Relaxed structures: Cmce Ba2PdF6(100) on Fm-3m MgSe(100)

2 cells of Ba2PdF6(100) on 5 of MgSe(100), with [011] along [01-3]; the film is strained by −0.7% and −0.8% in the plane and +0.9% along its normal. The learned potential PET-MAD placed the film on the substrate, for up to three pairs of terminations. DFT then relaxed up to 6 Å on each side of the interface, with the rest of the substrate held and the rest of the film rigid, and the same atoms of each slab alone.

The interface (24 Ba, 72 F, 35 Mg, 12 Pd and 35 Se atoms), relaxed in r2SCAN+rVV10:
178
Lattice="3.8544 7.7089 0 -7.7089 3.8544 0 0 0 57.6" pbc="T T F"
Se -1.921 1.92 7.022
Se -5.775 5.774 7.022
Se -1.921 5.774 7.022
Se 1.933 5.774 7.022
Se -1.921 9.629 7.022
Mg -3.849 3.851 7.235
Mg 0.005 3.851 7.235
Mg -3.849 7.705 7.235
Mg 0.005 7.705 7.235
Mg -3.849 11.56 7.235
Mg -1.926 1.928 9.758
Mg -5.781 5.783 9.758
Mg -1.926 5.783 9.758
Mg 1.928 5.783 9.758
Mg -1.926 9.637 9.758
Se -3.856 3.852 9.865
Se -0.002 3.852 9.865
Se -3.856 7.706 9.865
Se -0.002 7.706 9.865
Se 3.853 7.706 9.865
Mg 0 0 12.553
Se -1.927 1.927 12.553
Mg -3.854 3.854 12.553
Mg 0 3.854 12.553
Se -5.782 5.782 12.553
Se -1.927 5.782 12.553
Se 1.927 5.782 12.553
Mg -3.854 7.709 12.553
Mg 0 7.709 12.553
Se -1.927 9.636 12.553
Se 0 0 15.278
Mg -1.927 1.927 15.278
Se -3.854 3.854 15.278
Se 0 3.854 15.278
Mg -5.782 5.782 15.278
Mg -1.927 5.782 15.278
Mg 1.927 5.782 15.278
Se -3.854 7.709 15.278
Se 0 7.709 15.278
Mg -1.927 9.636 15.278
Mg 0 0 18.004
Se -1.927 1.927 18.004
Mg -3.854 3.854 18.004
Mg 0 3.854 18.004
Se -5.782 5.782 18.004
Se -1.927 5.782 18.004
Se 1.927 5.782 18.004
Mg -3.854 7.709 18.004
Mg 0 7.709 18.004
Se -1.927 9.636 18.004
Se -0.011 7.722 20.609
Mg -5.772 5.771 20.707
Se -0.024 0.016 20.759
Mg -1.917 1.956 20.79
Se -3.834 3.835 20.766
Se -0.006 3.869 20.763
Mg -1.942 5.748 20.798
Mg 1.946 5.79 20.782
Se -3.836 7.715 20.759
Mg -1.955 9.674 20.759
Mg -0.06 7.707 23.092
Se -5.771 5.757 23.329
Mg -0.002 0.066 23.548
Mg 0.125 3.869 23.483
Se 1.898 5.908 23.521
Mg -3.862 7.687 23.473
Se -1.909 9.584 23.516
Mg -3.91 3.869 23.586
Se -1.834 5.789 23.633
Se -2.033 1.924 23.665
F 0.343 3.676 25.395
F -3.978 7.707 25.39
F -0.019 0.041 25.52
F -4.045 4.04 25.535
Ba 1.25 7.697 26.404
Ba -5.516 6.023 26.582
Ba -1.71 4.137 26.703
Ba -2.782 9.564 26.678
F -0.869 6.494 27.614
F -0.344 9.55 27.643
F -1.242 1.708 27.741
F 2.469 5.965 27.755
F 0.745 3.753 28.143
F -6.564 4.102 28.136
F -3.463 7.41 28.053
F -3.674 4.565 28.35
Pd -2.006 6.828 29.236
Pd -0.198 1.072 29.314
Pd -4.057 2.909 29.34
Pd 1.756 4.956 29.316
F -0.808 9.1 30.449
F -1.546 1.805 30.549
F -0.634 6.148 30.497
F 2.579 6.247 30.566
F -3.099 7.277 30.816
F 1.238 3.863 30.868
F -6.844 4.391 30.88
F -3.663 3.839 31.028
Ba -1.084 3.937 32.028
Ba -4.94 5.865 32.025
Ba 0.842 7.792 32.025
Ba -3.011 9.719 32.028
F -2.056 2.038 33.571
F 0.853 2.947 33.571
F -5.893 3.911 33.57
F -3.019 4.928 33.568
F -0.111 5.838 33.57
F 2.763 6.855 33.568
F -3.983 7.819 33.571
F -1.075 8.729 33.571
Ba -0.121 1.048 35.111
Ba -3.973 2.977 35.115
Ba 1.809 4.904 35.115
Ba -2.048 6.829 35.111
F -2.386 1.322 36.465
F 0.152 3.319 36.456
F -5.563 4.636 36.456
F -2.321 4.564 36.466
F 0.219 6.563 36.456
F -4.313 7.104 36.465
F -1.776 9.101 36.456
F -4.248 10.346 36.466
Pd -1.079 3.941 37.872
Pd -4.941 5.868 37.87
Pd 0.84 7.795 37.87
Pd -3.007 9.723 37.872
F -2.388 1.318 39.284
F 0.159 3.311 39.276
F -5.565 4.627 39.276
F -2.317 4.553 39.285
F 0.217 6.554 39.276
F -4.316 7.1 39.284
F -1.768 9.093 39.276
F -4.244 10.334 39.285
Ba -0.12 1.046 40.63
Ba -3.976 2.974 40.627
Ba 1.805 4.902 40.627
Ba -2.047 6.828 40.63
F -2.055 2.037 42.171
F 0.853 2.948 42.172
F -5.893 3.911 42.173
F -3.019 4.928 42.173
F -0.111 5.838 42.173
F 2.762 6.856 42.173
F -3.982 7.819 42.171
F -1.075 8.729 42.172
Ba -1.084 3.938 43.714
Ba -4.937 5.867 43.717
Ba 0.845 7.795 43.717
Ba -3.012 9.72 43.714
F -1.358 1.673 45.068
F 1.183 3.672 45.059
F -3.349 4.213 45.067
F -6.593 4.283 45.058
F 2.432 6.14 45.067
F -0.812 6.21 45.058
F -3.285 7.455 45.068
F -0.745 9.454 45.059
Pd -0.119 1.045 46.455
Pd -3.98 2.977 46.481
Pd 1.802 4.904 46.481
Pd -2.046 6.827 46.455
F -1.365 1.663 47.845
F -6.576 4.264 47.831
F -0.795 6.192 47.831
F -3.292 7.445 47.845
F 1.171 3.641 47.893
F -3.349 4.234 47.899
F 2.433 6.161 47.899
F -0.757 9.423 47.893
Ba -1.09 3.935 49.261
Ba -4.948 5.862 49.258
Ba 0.834 7.79 49.258
Ba -3.017 9.717 49.261
F -2.121 2.04 50.492
F -5.861 3.912 50.494
F -0.079 5.84 50.494
F -4.049 7.821 50.492

The strained slab of Cmce Ba2PdF6(100) alone (24 Ba, 72 F and 12 Pd atoms), relaxed in r2SCAN+rVV10:
108
Lattice="3.8544 7.7089 0 -7.7089 3.8544 0 0 0 40.32" pbc="T T F"
F -1.196 3.97 7.479
F -5.183 6.126 7.537
F -1.674 7.928 8.219
Ba -2.883 5.591 8.282
F 2.916 7.506 8.272
Ba 0.375 2.524 8.682
Ba -3.343 9.587 9.428
Ba 0.669 7.638 9.45
F 1.585 4.58 9.871
F -3.531 3.973 10.088
F -1.038 5.839 10.248
F -6.618 4.322 10.26
F -1.458 1.705 10.448
F -3.536 7.147 10.379
F -0.975 9.338 10.59
F 2.48 6.623 11.222
Pd -0.094 1.054 11.741
Pd -4.007 3.029 11.725
Pd -2.132 6.657 11.684
Pd 1.758 4.912 11.855
F 1.014 3.254 12.618
F -3.246 4.405 12.935
F -0.739 6.207 13.006
F -6.502 4.22 13.056
F -3.207 7.455 13.129
F -1.261 1.587 13.238
F -0.62 9.713 13.35
F 2.048 5.418 13.74
Ba -1.096 3.945 14.431
Ba -4.952 5.873 14.428
Ba 0.829 7.8 14.428
Ba -3.023 9.726 14.431
F -2.068 2.046 15.973
F 0.84 2.955 15.974
F -5.905 3.919 15.973
F -3.031 4.936 15.971
F -0.123 5.846 15.973
F 2.751 6.863 15.971
F -3.995 7.827 15.973
F -1.087 8.736 15.974
Ba -0.133 1.055 17.514
Ba -3.985 2.984 17.518
Ba 1.796 4.912 17.518
Ba -2.06 6.837 17.514
F -2.398 1.33 18.868
F 0.139 3.327 18.859
F -5.575 4.644 18.859
F -2.333 4.572 18.869
F 0.207 6.571 18.859
F -4.325 7.111 18.868
F -1.788 9.109 18.859
F -4.261 10.353 18.869
Pd -1.092 3.949 20.274
Pd -4.954 5.876 20.273
Pd 0.828 7.803 20.273
Pd -3.019 9.731 20.274
F -2.401 1.326 21.687
F 0.147 3.319 21.679
F -5.577 4.635 21.679
F -2.329 4.561 21.688
F 0.205 6.562 21.679
F -4.328 7.107 21.687
F -1.781 9.101 21.679
F -4.256 10.342 21.688
Ba -0.133 1.054 23.033
Ba -3.989 2.982 23.03
Ba 1.793 4.909 23.03
Ba -2.06 6.836 23.033
F -2.067 2.045 24.573
F 0.84 2.955 24.575
F -5.905 3.919 24.576
F -3.031 4.936 24.576
F -0.123 5.846 24.576
F 2.75 6.864 24.576
F -3.994 7.827 24.573
F -1.087 8.737 24.575
Ba -1.097 3.946 26.117
Ba -4.949 5.875 26.12
Ba 0.833 7.802 26.12
Ba -3.024 9.728 26.117
F -1.37 1.681 27.471
F 1.17 3.68 27.462
F -3.362 4.221 27.47
F -6.606 4.291 27.461
F 2.42 6.148 27.47
F -0.824 6.218 27.461
F -3.297 7.463 27.471
F -0.757 9.462 27.462
Pd -0.131 1.053 28.858
Pd -3.992 2.985 28.884
Pd 1.79 4.912 28.884
Pd -2.058 6.834 28.858
F -1.378 1.671 30.248
F -6.589 4.272 30.234
F -0.807 6.199 30.234
F -3.305 7.452 30.248
F 1.158 3.649 30.296
F -3.361 4.242 30.302
F 2.421 6.169 30.302
F -0.769 9.431 30.296
Ba -1.102 3.943 31.664
Ba -4.96 5.87 31.661
Ba 0.822 7.798 31.661
Ba -3.029 9.725 31.664
F -2.134 2.047 32.895
F -5.873 3.92 32.897
F -0.091 5.848 32.897
F -4.061 7.829 32.895
